Relaxed structures from a DFT study of interstitial H near the interface of amorphous Al2O3 on amorphous InGaZnO4

They can include metastable forms and reference structures, such as a clean host or a free molecule. Learned potentials proposed many of the starting structures, and made any amorphous part.

A periodic cell (Al52Ga20HIn20O158Zn20, net moment 1 μB), relaxed in r2SCAN:
271
Lattice="11 0 0 0 11 0 0 0 25.6374" pbc="T T T"
O 7.596 9.479 0.215
O 0.304 9.916 0.241
Ga 8.31 3.759 0.324
In 2.586 3.948 0.497
Zn 6.988 0.255 0.702
Zn 3.577 0.538 0.696
O 5.718 7.18 0.657
Ga 5.708 5.294 1.083
O 8.975 5.338 1.1
In 3.588 7.507 1.093
O 1.403 7.717 1.14
In 9.431 9.087 1.06
O 5.871 3.225 1.175
In 10.959 6.145 1.188
O 3.853 5.38 1.317
O 3.099 2.207 1.641
O 9.097 2.667 1.611
O 3.36 9.802 1.588
O 0.422 0.97 1.746
Zn 0.001 2.893 1.654
Zn 1.482 9.637 1.858
O 0.944 4.475 2.19
O 5.837 0.293 2.347
O 8.799 10.615 2.444
Ga 5.807 2.123 2.583
O 9.656 7.548 2.55
O 6.398 5.545 2.87
Zn 8.452 5.822 2.969
Ga 10.374 0.303 3.09
O 4.283 7.689 3.105
Ga 2.842 2.03 3.436
Zn 8.859 2.88 3.515
O 0.408 9.732 3.509
In 4.282 9.874 3.489
O 1.056 6.726 3.733
O 7.164 2.098 3.841
O 4.593 2.69 3.892
Zn 4.978 4.7 3.976
Ga 1.339 4.879 3.985
Ga 10.737 7.991 4.001
O 2.913 0.358 4.13
In 7.375 10.918 4.126
O 9.362 4.555 4.263
Zn 2.871 7.135 4.321
In 6.026 7.313 4.306
O 1.636 3.008 4.373
O 6.038 9.374 4.443
O 10.107 1.472 4.484
O 3.202 5.196 4.588
O 7.926 6.888 5.009
Zn 1.62 10.218 5.044
O 2.975 8.857 5.167
Ga 5.702 2.422 5.502
O 6.149 4.234 5.548
O 8.767 10.055 5.462
Zn 0.113 2.956 5.657
O 10.658 8.136 5.809
O 6.505 0.852 5.918
O 0.84 4.9 5.909
In 8.273 4.979 5.97
O 5.042 6.843 6.145
In 2.783 4.063 6.404
In 9.763 0.54 6.476
O 4.125 2.34 6.612
In 8.639 8.242 6.597
O 0.827 10.756 6.742
Zn 0.26 6.515 6.75
O 9.713 2.629 7.029
In 3.864 8.302 6.986
Zn 2.7 0.937 7.169
O 1.49 2.53 7.196
Zn 5.647 5.399 7.354
O 9.381 6.3 7.399
O 4.077 10.422 7.424
O 1.738 7.649 7.62
In 6.296 10.829 7.68
O 7.408 4.418 7.807
O 6.988 8.826 7.8
Ga 0.78 9.253 7.847
O 8.389 0.415 8.115
O 3.988 4.53 8.082
In 8.075 2.547 8.512
Ga 4.423 2.718 8.532
O 6.059 1.855 8.645
O 10.081 9.034 8.597
In 0.218 3.028 8.788
Zn 8.522 5.504 9.026
O 4.148 8.293 9.124
O 3.279 1.258 9.257
O 5.911 6.121 9.25
O 1.9 9.734 9.344
Ga 3.817 10.194 9.325
O 10.861 1.128 9.585
Zn 2.217 7.563 9.588
O 9.435 3.808 9.655
In 6.3 8.147 9.664
O 5.634 10.388 9.895
O 1.704 3.81 10.049
In 9.279 10.881 9.953
Zn 1.508 0.422 10.142
Ga 9.964 7.883 10.1
Ga 4.646 5.267 10.242
O 8.295 7.056 10.227
O 0.45 6.874 10.338
O 4.573 3.406 10.388
Zn 6.088 1.288 10.566
O 8.036 1.497 10.591
O 3.117 6.3 10.806
Ga 2.933 2.764 11.016
O 9.784 9.347 11.284
In 1.172 5.267 11.521
O 2.124 1.283 11.714
In 9.181 2.837 11.704
O 3.38 9.334 11.796
Zn 7.513 6.249 11.937
Ga 4.203 7.479 11.947
O 5.387 5.891 11.966
O 5.888 8.437 11.979
O 5.179 1.209 12.247
O 10.899 3.747 12.273
Zn 5.053 10.294 12.31
O 8.07 4.501 12.378
O 2.958 3.895 12.609
O 10.116 1.101 12.801
Ga 0.923 1.204 13.082
Ga 9.809 8.871 13.064
O 8.303 7.702 13.202
H 2.466 3.421 13.324
Ga 2.312 9.117 13.316
Zn 4.443 4.919 13.412
O 0.58 8.23 13.364
O 3.284 7.343 13.51
O 0.871 5.533 13.636
Ga 5.925 2.002 13.689
O 7.781 2.164 13.786
Ga 6.7 8.414 13.763
O 5.875 3.801 14.034
Al 7.745 4.04 14.048
O 1.507 10.709 13.958
Al 0.078 4.012 14.059
O 6.283 10.178 14.053
O 1.177 2.598 14.235
Al 0.741 6.949 14.593
O 9.508 9.881 14.552
In 9.272 1.002 14.771
O 9.455 3.872 14.813
O 7.458 5.559 15.033
O 3.155 9.231 15.093
O 5.765 7.601 15.236
O 4.152 5.686 15.324
Al 3.686 7.509 15.328
O 5.327 1.425 15.388
O 10.249 7.174 15.499
Al 1.977 10.403 15.693
Al 6.193 10.902 15.663
O 3.101 3.402 15.831
O 2.01 6.79 15.765
Al 5.842 5.69 15.858
Al 8.697 6.436 15.989
Al 9.877 8.912 15.99
Al 1.427 2.515 16.054
O 0.686 4.258 16.058
Al 2.475 5.053 16.082
O 7.84 0.262 16.226
O 2.255 0.992 16.304
O 10.56 1.882 16.322
Al 4.622 2.749 16.418
O 8.255 8.184 16.359
O 0.477 9.622 16.39
Al 9.835 3.556 16.636
O 5.764 4.09 16.792
O 5.561 9.727 16.8
Al 6.574 8.207 16.939
O 8.1 2.781 17.203
O 8.947 5.128 17.18
O 3.984 7.647 17.294
O 6.652 6.383 17.388
Al 7.311 4.298 17.622
O 2.74 10.141 17.673
Al 7.922 1.13 17.768
Al 4.212 9.293 17.847
O 4.304 1.923 17.933
O 2.542 5.198 17.854
Al 2.645 1.043 18.146
O 1.541 2.57 18.055
Al 0.987 9.562 18.112
Al 2.759 6.864 18.338
O 10.326 3.486 18.479
O 6.508 0.53 18.645
Al 1.179 4.298 18.643
O 1.397 7.927 18.577
O 10.225 9.082 18.628
O 9.361 0.805 18.741
Al 10.918 1.791 18.711
O 6.803 8.504 18.715
O 0.902 0.204 18.841
O 0.133 5.727 18.888
Al 7.233 6.78 19.148
Al 9.476 5.024 19.225
O 7.503 4.707 19.331
Al 10.715 7.419 19.3
O 8.966 6.808 19.351
Al 5.134 1.5 19.476
O 4.577 9.328 19.627
Al 9.499 10.303 19.68
Al 6.407 9.959 19.796
O 3.348 0.868 19.89
O 3.489 6.726 19.949
O 1.901 4.235 20.347
O 5.979 6.373 20.342
O 0.474 1.915 20.475
O 6.01 2.785 20.457
O 8.009 10.2 20.528
Al 1.009 0.191 20.74
Al 4.873 7.747 20.748
Al 6.179 4.608 20.787
O 5.579 0.336 20.877
O 2.086 9.741 20.851
O 9.807 4.679 20.953
O 0.133 7.456 21.023
Al 3.782 10.452 20.958
Al 2.978 5.466 21.063
O 10.465 10.389 21.106
O 6.235 8.764 21.448
Al 1.333 3.001 21.498
O 4.405 4.56 21.629
Al 6.617 1.641 21.829
Al 0.087 5.767 21.836
Al 1.687 8.163 21.788
O 3.645 8.246 22.01
Al 7.61 9.61 22.149
O 1.863 6.273 22.167
O 8.285 2.329 22.256
O 7.21 4.849 22.299
Al 8.888 4.185 22.397
O 1.039 0.464 22.548
O 2.727 2.451 22.503
O 0.483 3.985 22.658
O 3.893 10.924 22.769
Al 4.173 3.37 22.925
Al 10.633 10.243 22.892
O 6.993 0.091 23.011
O 9.082 9.073 22.997
O 5.636 2.397 23.131
O 9.803 5.933 23.096
Al 2.505 0.855 23.325
O 0.79 8.854 23.283
O 5.044 6.424 23.586
Al 4.165 7.894 23.642
Al 6.6 5.752 23.71
Al 9.298 7.458 23.772
Al 5.368 10.817 23.764
Al 8.733 1.728 23.883
O 10.025 0.534 24.193
O 9.335 3.541 24.204
O 7.597 7.161 24.194
Al 0.117 3.943 24.348
O 5.381 9.108 24.253
O 4.081 3.477 24.689
O 2.847 8.031 24.77
O 2.175 0.544 24.982
Al 5.735 2.639 25.028
Al 1.065 8.39 25.024
O 6.714 4.601 25.094
O 5.217 0.809 25.238
O 7.526 1.948 25.185
O 1.006 5.161 25.228
O 10.285 7.664 25.235
Al 6.581 8.216 25.212
O 0.603 2.583 25.354
Al 0.47 0.748 25.518

A periodic cell (Al52Ga20HIn20O158Zn20, net moment 1 μB), relaxed in r2SCAN:
271
Lattice="11 0 0 0 11 0 0 0 25.6374" pbc="T T T"
O 7.584 9.483 0.21
O 0.297 9.918 0.216
Ga 8.301 3.76 0.307
In 2.572 3.951 0.488
O 5.694 7.174 0.618
Zn 7 0.264 0.724
Zn 3.575 0.547 0.7
In 9.424 9.099 1.037
Ga 5.692 5.295 1.064
O 8.959 5.343 1.075
In 3.577 7.515 1.083
O 1.397 7.724 1.132
O 5.854 3.239 1.162
In 10.948 6.149 1.181
O 3.838 5.385 1.309
O 3.094 2.215 1.645
O 9.096 2.675 1.594
Zn 10.998 2.899 1.644
O 3.339 9.819 1.598
O 0.408 0.972 1.728
Zn 1.462 9.652 1.839
O 0.936 4.484 2.17
O 5.809 0.303 2.351
O 8.759 10.644 2.4
O 9.633 7.559 2.52
Ga 5.77 2.138 2.568
O 6.384 5.565 2.843
Zn 8.431 5.836 2.936
Ga 10.336 0.32 3.058
O 4.28 7.705 3.085
Ga 2.823 2.045 3.439
Zn 8.84 2.905 3.492
O 0.368 9.746 3.476
In 4.242 9.893 3.503
O 1.025 6.729 3.697
O 7.145 2.124 3.802
O 4.573 2.71 3.886
Zn 4.956 4.725 3.948
Ga 1.313 4.888 3.972
Ga 10.711 7.998 3.967
In 7.339 10.947 4.102
O 2.886 0.387 4.176
O 9.365 4.578 4.23
O 1.594 3.023 4.338
Zn 2.848 7.133 4.268
In 6.018 7.339 4.276
O 10.081 1.491 4.451
O 5.999 9.406 4.468
O 3.18 5.206 4.569
O 7.923 6.912 4.956
Zn 1.558 10.212 5.027
O 2.919 8.856 5.11
O 8.744 10.074 5.411
Ga 5.699 2.469 5.49
O 6.151 4.277 5.501
Zn 0.111 2.971 5.639
O 10.638 8.157 5.769
O 6.563 0.931 5.919
O 0.833 4.934 5.907
In 8.272 5.01 5.93
O 5.034 6.855 6.107
In 9.734 0.563 6.424
In 2.775 4.109 6.415
In 8.627 8.26 6.54
O 4.134 2.396 6.594
Zn 0.257 6.561 6.737
O 0.786 10.783 6.722
In 3.851 8.322 6.915
Zn 2.731 0.968 7.043
O 9.715 2.65 7.006
O 1.487 2.54 7.146
Zn 5.638 5.415 7.324
O 4.11 10.438 7.278
O 9.365 6.34 7.371
O 1.717 7.716 7.602
In 6.316 10.851 7.637
O 7.399 4.444 7.754
O 7.015 8.851 7.761
Ga 0.782 9.325 7.879
O 8.405 0.447 8.092
O 3.997 4.56 8.078
In 8.051 2.572 8.457
O 6.043 1.898 8.64
Ga 4.378 2.735 8.56
O 10.087 9.094 8.637
In 0.213 3.063 8.743
Zn 8.472 5.555 8.984
O 4.165 8.368 9.034
O 3.278 1.204 9.109
O 5.94 6.144 9.223
Ga 3.834 10.273 9.179
O 1.918 9.814 9.342
O 9.395 3.847 9.594
Zn 2.244 7.657 9.553
In 6.296 8.181 9.612
O 10.863 1.226 9.709
O 5.645 10.412 9.806
O 1.676 3.921 9.934
In 9.313 10.897 9.92
Zn 1.596 0.568 10.113
Ga 9.955 7.927 10.13
Ga 4.668 5.296 10.236
O 8.303 7.072 10.238
O 4.508 3.427 10.394
O 0.482 6.984 10.354
Zn 6.091 1.282 10.532
O 8.041 1.488 10.579
O 3.208 6.447 10.723
Ga 2.828 3.041 11.168
O 9.755 9.383 11.323
In 1.18 5.381 11.495
In 9.236 2.853 11.559
O 2.152 1.426 11.727
O 5.45 5.93 11.942
Zn 7.491 6.239 11.924
Ga 4.232 7.566 11.899
O 3.358 9.344 11.865
O 5.905 8.504 11.968
O 10.963 3.706 12.133
O 5.278 1.161 12.244
Zn 5.042 10.297 12.336
O 8.093 4.47 12.396
O 2.717 4.3 12.479
O 10.08 1.224 12.899
Ga 0.939 1.287 13.094
Ga 9.782 8.886 13.095
O 8.296 7.68 13.232
Zn 4.125 5.268 13.311
Ga 2.253 9.137 13.329
O 0.562 8.255 13.439
O 3.387 7.251 13.504
O 0.602 5.612 13.62
Ga 5.867 1.968 13.735
Ga 6.695 8.416 13.772
Al 0.135 3.972 13.866
O 7.633 2.347 14.043
O 5.018 3.592 13.963
O 1.5 10.762 13.951
Al 8.055 4.079 14.083
O 6.289 10.174 14.095
O 1.119 2.612 14.341
H 4.145 3.368 14.36
O 9.49 9.904 14.578
Al 0.647 6.948 14.664
In 9.272 1.039 14.843
O 9.635 3.88 14.837
O 7.42 5.458 15.017
O 3.082 9.188 15.076
O 5.761 7.574 15.24
Al 3.661 7.488 15.348
O 4.134 5.686 15.421
O 5.318 1.385 15.455
O 10.19 7.192 15.604
O 1.985 6.739 15.743
Al 1.947 10.412 15.69
Al 6.209 10.883 15.707
O 3.115 3.373 15.893
Al 5.821 5.671 15.88
Al 9.829 8.943 16.041
Al 1.424 2.499 16.126
Al 8.616 6.453 16.057
Al 2.503 5.038 16.166
O 7.858 0.233 16.265
O 2.267 0.976 16.336
O 8.189 8.218 16.35
O 10.568 1.864 16.404
O 0.755 4.243 16.4
O 0.458 9.635 16.398
Al 4.623 2.698 16.504
Al 9.92 3.567 16.691
O 5.787 4.045 16.768
O 5.531 9.716 16.815
Al 6.524 8.2 16.947
O 8.12 2.734 17.216
O 8.934 5.089 17.163
O 3.978 7.653 17.31
O 6.694 6.366 17.352
Al 7.33 4.23 17.622
O 2.728 10.12 17.694
Al 7.923 1.102 17.811
O 2.628 5.206 17.924
Al 4.203 9.293 17.885
O 4.292 1.894 18.005
O 1.55 2.515 18.131
Al 0.979 9.545 18.117
Al 2.63 1.003 18.201
Al 2.778 6.872 18.388
O 10.3 3.456 18.537
Al 1.163 4.297 18.542
O 1.39 7.909 18.574
O 10.202 9.055 18.606
O 6.497 0.494 18.665
O 6.774 8.467 18.721
O 9.355 0.778 18.781
Al 10.909 1.769 18.751
O 0.884 0.17 18.871
O 0.111 5.714 18.851
Al 7.224 6.75 19.148
Al 9.475 4.999 19.245
O 7.489 4.682 19.323
O 8.954 6.784 19.338
Al 10.707 7.391 19.284
Al 5.121 1.448 19.53
O 4.579 9.304 19.652
Al 9.501 10.268 19.694
Al 6.403 9.926 19.819
O 3.342 0.802 19.94
O 3.484 6.745 20
O 1.857 4.25 20.327
O 5.966 6.341 20.331
O 0.454 1.88 20.515
O 6.006 2.755 20.468
O 8.01 10.156 20.536
Al 1 0.163 20.764
Al 6.163 4.579 20.784
Al 4.886 7.722 20.783
O 2.05 9.697 20.846
O 5.595 0.3 20.912
O 9.794 4.673 20.967
O 0.121 7.421 21.009
Al 3.755 10.366 21.012
Al 2.958 5.444 21.059
O 10.457 10.354 21.123
Al 1.321 3.009 21.476
O 6.251 8.726 21.466
O 4.388 4.531 21.614
Al 6.619 1.622 21.839
Al 0.089 5.748 21.842
Al 1.665 8.141 21.785
O 3.657 8.32 22.01
O 1.872 6.279 22.176
Al 7.611 9.596 22.166
O 8.277 2.322 22.256
O 7.195 4.839 22.292
Al 8.871 4.176 22.403
O 2.707 2.44 22.491
O 1.04 0.412 22.571
O 0.494 3.993 22.654
O 3.887 10.926 22.793
Al 4.157 3.348 22.914
Al 10.625 10.22 22.907
O 7.009 0.085 23.031
O 9.079 9.063 23.017
O 5.622 2.375 23.132
O 9.803 5.92 23.105
Al 2.496 0.855 23.331
O 0.771 8.816 23.28
O 5.035 6.447 23.512
Al 4.163 7.92 23.637
Al 6.581 5.758 23.691
Al 9.294 7.443 23.778
Al 5.37 10.832 23.776
Al 8.722 1.718 23.882
O 10.016 0.532 24.194
O 9.329 3.537 24.194
O 7.586 7.156 24.187
Al 0.108 3.956 24.339
O 5.381 9.12 24.254
O 4.067 3.477 24.677
O 2.845 8.04 24.764
O 2.173 0.559 24.991
Al 5.726 2.645 25.023
Al 1.059 8.38 25.019
O 6.691 4.603 25.071
O 7.518 1.958 25.184
O 0.999 5.175 25.216
O 10.276 7.659 25.239
Al 6.578 8.221 25.203
O 5.218 0.817 25.252
O 0.6 2.593 25.342
Al 0.462 0.757 25.505

A periodic cell (Al52Ga20HIn20O158Zn20, net moment 1 μB), relaxed in r2SCAN:
271
Lattice="11 0 0 0 11 0 0 0 25.6374" pbc="T T T"
O 7.582 9.492 0.22
O 0.282 9.923 0.241
Ga 8.296 3.764 0.325
In 2.571 3.955 0.507
Zn 6.955 0.262 0.698
Zn 3.551 0.547 0.688
O 5.704 7.19 0.655
Ga 5.693 5.304 1.091
O 8.968 5.343 1.095
In 3.576 7.521 1.09
O 1.39 7.725 1.135
In 9.415 9.093 1.067
O 5.851 3.23 1.182
In 10.952 6.149 1.181
O 3.838 5.394 1.319
O 3.083 2.208 1.647
O 9.083 2.673 1.614
O 3.347 9.814 1.594
O 0.405 0.973 1.747
Zn 10.988 2.897 1.655
Zn 1.468 9.646 1.849
O 0.941 4.477 2.184
O 5.824 0.296 2.354
O 9.648 7.547 2.546
O 8.793 10.607 2.469
Ga 5.802 2.127 2.591
O 6.396 5.551 2.874
Zn 8.452 5.817 2.963
Ga 10.368 0.307 3.1
O 4.298 7.698 3.098
Ga 2.841 2.034 3.446
Zn 8.858 2.878 3.522
O 0.401 9.731 3.502
In 4.286 9.883 3.49
O 1.054 6.721 3.715
O 7.163 2.097 3.84
O 4.592 2.693 3.905
Zn 4.986 4.704 3.999
Ga 1.337 4.876 3.986
Ga 10.734 7.984 3.991
In 7.38 10.927 4.149
O 2.923 0.368 4.16
O 9.37 4.558 4.254
Zn 2.872 7.13 4.287
In 6.043 7.32 4.301
O 1.623 3.01 4.368
O 10.103 1.472 4.499
O 6.037 9.383 4.463
O 3.205 5.198 4.603
O 7.941 6.894 5.018
Zn 1.614 10.198 5.024
O 2.971 8.843 5.145
Ga 5.701 2.429 5.52
O 8.755 10.072 5.513
O 6.165 4.234 5.556
Zn 0.124 2.962 5.675
O 10.665 8.145 5.796
O 6.536 0.88 5.945
O 0.843 4.918 5.909
In 8.302 4.981 5.972
O 5.079 6.822 6.147
In 2.781 4.092 6.436
In 9.775 0.558 6.506
O 4.118 2.374 6.625
In 8.66 8.241 6.612
O 0.863 10.778 6.729
Zn 0.279 6.537 6.753
O 9.703 2.659 7.039
In 3.888 8.287 6.95
Zn 2.701 0.927 7.099
O 1.488 2.564 7.209
Zn 5.689 5.397 7.367
O 9.403 6.303 7.41
O 4.171 10.383 7.351
O 1.75 7.663 7.612
In 6.341 10.802 7.681
O 7.424 4.437 7.806
Ga 0.823 9.286 7.848
O 7.051 8.81 7.877
O 8.401 0.434 8.145
O 4.014 4.537 8.141
In 8.047 2.558 8.524
Ga 4.362 2.644 8.575
O 10.126 9.079 8.595
O 6.037 1.838 8.665
In 0.192 3.068 8.802
Zn 8.534 5.517 9.039
O 3.269 1.124 9.105
O 4.192 8.289 9.068
O 5.944 6.069 9.329
O 1.933 9.733 9.35
Ga 3.856 10.187 9.253
O 10.891 1.135 9.536
Zn 2.236 7.617 9.587
O 9.388 3.808 9.695
In 6.304 8.096 9.709
O 1.637 3.911 10.033
O 5.63 10.351 9.974
In 9.306 10.934 9.99
Zn 1.581 0.498 10.075
Ga 4.499 5.204 10.071
Ga 10.06 7.974 10.108
O 8.433 7.073 10.26
O 4.446 3.339 10.393
O 0.5 6.933 10.405
Zn 6.055 1.277 10.576
O 8.006 1.508 10.603
O 3.164 6.37 10.743
Ga 2.798 2.98 11.214
O 9.83 9.412 11.316
In 1.126 5.312 11.613
O 2.112 1.361 11.68
In 9.125 2.816 11.75
O 3.428 9.287 11.817
O 5.163 5.594 11.993
Ga 4.187 7.422 11.958
O 5.917 8.229 12.002
H 6.089 5.322 12.114
Zn 8.351 6.39 12.089
O 5.177 1.191 12.263
O 10.854 3.68 12.298
Zn 5.076 10.257 12.283
O 8.009 4.601 12.404
O 2.665 4.16 12.604
O 10.088 0.996 12.781
Ga 0.911 1.225 13.044
Ga 9.91 9.131 13.147
O 8.448 7.868 13.298
Ga 2.338 9.103 13.32
O 0.585 8.31 13.447
O 3.266 7.293 13.511
Zn 4.146 4.747 13.573
O 0.428 5.655 13.633
Ga 5.906 2.032 13.672
O 7.769 2.21 13.7
Ga 6.72 8.371 13.767
O 1.581 10.742 13.903
O 5.837 3.841 14.044
O 6.28 10.139 14.015
Al 0.04 3.992 14.084
Al 7.721 4.065 14.082
O 0.933 2.475 14.345
Al 0.625 7.004 14.666
O 9.553 9.991 14.705
In 9.305 1.11 14.806
O 9.404 3.761 14.862
O 7.49 5.604 15.032
O 3.163 9.222 15.094
O 5.751 7.58 15.225
Al 3.653 7.493 15.326
O 5.312 1.431 15.358
O 4.127 5.686 15.386
Al 1.996 10.436 15.642
Al 6.183 10.901 15.618
O 1.977 6.763 15.726
O 10.232 7.252 15.698
O 3.08 3.406 15.807
Al 5.842 5.689 15.826
O 0.668 4.268 16.046
Al 1.407 2.513 16.079
Al 2.44 5.049 16.109
Al 8.654 6.511 16.085
O 7.798 0.346 16.196
Al 9.867 8.991 16.17
O 2.268 1.003 16.309
Al 4.607 2.752 16.403
O 8.188 8.263 16.366
O 0.544 9.65 16.375
O 10.543 1.878 16.513
Al 9.81 3.571 16.689
O 5.763 4.093 16.768
O 5.543 9.742 16.773
Al 6.521 8.216 16.934
O 8.927 5.14 17.202
O 8.076 2.805 17.263
O 3.964 7.662 17.3
O 6.664 6.385 17.37
Al 7.281 4.32 17.643
O 2.771 10.178 17.707
Al 7.881 1.143 17.773
O 4.308 1.95 17.93
O 2.515 5.213 17.872
Al 4.221 9.308 17.856
Al 2.652 1.067 18.148
O 1.551 2.594 18.055
Al 1.037 9.593 18.081
Al 2.745 6.877 18.354
O 10.325 3.52 18.51
O 10.179 9.099 18.484
O 6.477 0.522 18.649
Al 10.883 1.786 18.619
O 1.387 7.956 18.577
O 9.318 0.8 18.739
Al 1.155 4.303 18.67
O 6.735 8.5 18.714
O 0.88 0.211 18.821
O 0.12 5.753 18.887
Al 9.46 5.055 19.223
Al 7.205 6.79 19.157
O 7.475 4.75 19.346
O 8.946 6.849 19.322
Al 10.703 7.443 19.264
Al 5.124 1.519 19.479
O 4.556 9.345 19.643
Al 9.48 10.291 19.638
Al 6.382 9.967 19.805
O 3.345 0.902 19.891
O 3.463 6.738 19.963
O 0.446 1.924 20.435
O 1.874 4.248 20.363
O 5.95 6.391 20.356
O 5.998 2.807 20.457
O 8.001 10.165 20.508
Al 0.976 0.209 20.711
Al 6.155 4.627 20.804
Al 4.847 7.766 20.761
O 2.071 9.769 20.843
O 5.571 0.357 20.885
O 9.773 4.722 20.949
O 0.111 7.49 20.994
Al 3.761 10.482 20.954
Al 2.95 5.476 21.079
O 10.454 10.359 21.064
Al 1.286 2.997 21.49
O 6.207 8.78 21.463
O 4.379 4.571 21.642
Al 6.602 1.663 21.831
Al 0.055 5.797 21.821
Al 1.665 8.187 21.777
O 3.613 8.257 22.016
Al 7.594 9.62 22.144
O 1.822 6.292 22.165
O 8.269 2.348 22.257
O 7.192 4.863 22.31
Al 8.877 4.205 22.402
O 0.999 0.484 22.523
O 2.689 2.463 22.506
O 0.428 3.981 22.647
O 3.868 10.941 22.764
Al 4.142 3.372 22.929
Al 10.609 10.251 22.867
O 6.984 0.105 23.008
O 9.066 9.086 22.991
O 5.611 2.404 23.132
O 9.783 5.955 23.092
Al 2.466 0.86 23.312
O 0.771 8.872 23.275
O 5.026 6.444 23.586
Al 4.146 7.914 23.645
Al 6.579 5.766 23.72
Al 9.278 7.474 23.776
Al 5.349 10.837 23.755
Al 8.713 1.738 23.883
O 10.004 0.541 24.182
O 9.313 3.555 24.211
O 7.578 7.176 24.197
Al 0.1 3.944 24.346
O 5.362 9.129 24.255
O 4.059 3.483 24.693
O 2.829 8.052 24.77
O 2.147 0.543 24.971
Al 5.715 2.652 25.033
Al 1.046 8.404 25.019
O 6.692 4.612 25.101
O 5.197 0.819 25.237
O 7.505 1.959 25.185
O 0.995 5.162 25.22
O 10.27 7.675 25.234
Al 6.562 8.233 25.213
O 0.581 2.584 25.353
Al 0.443 0.752 25.515
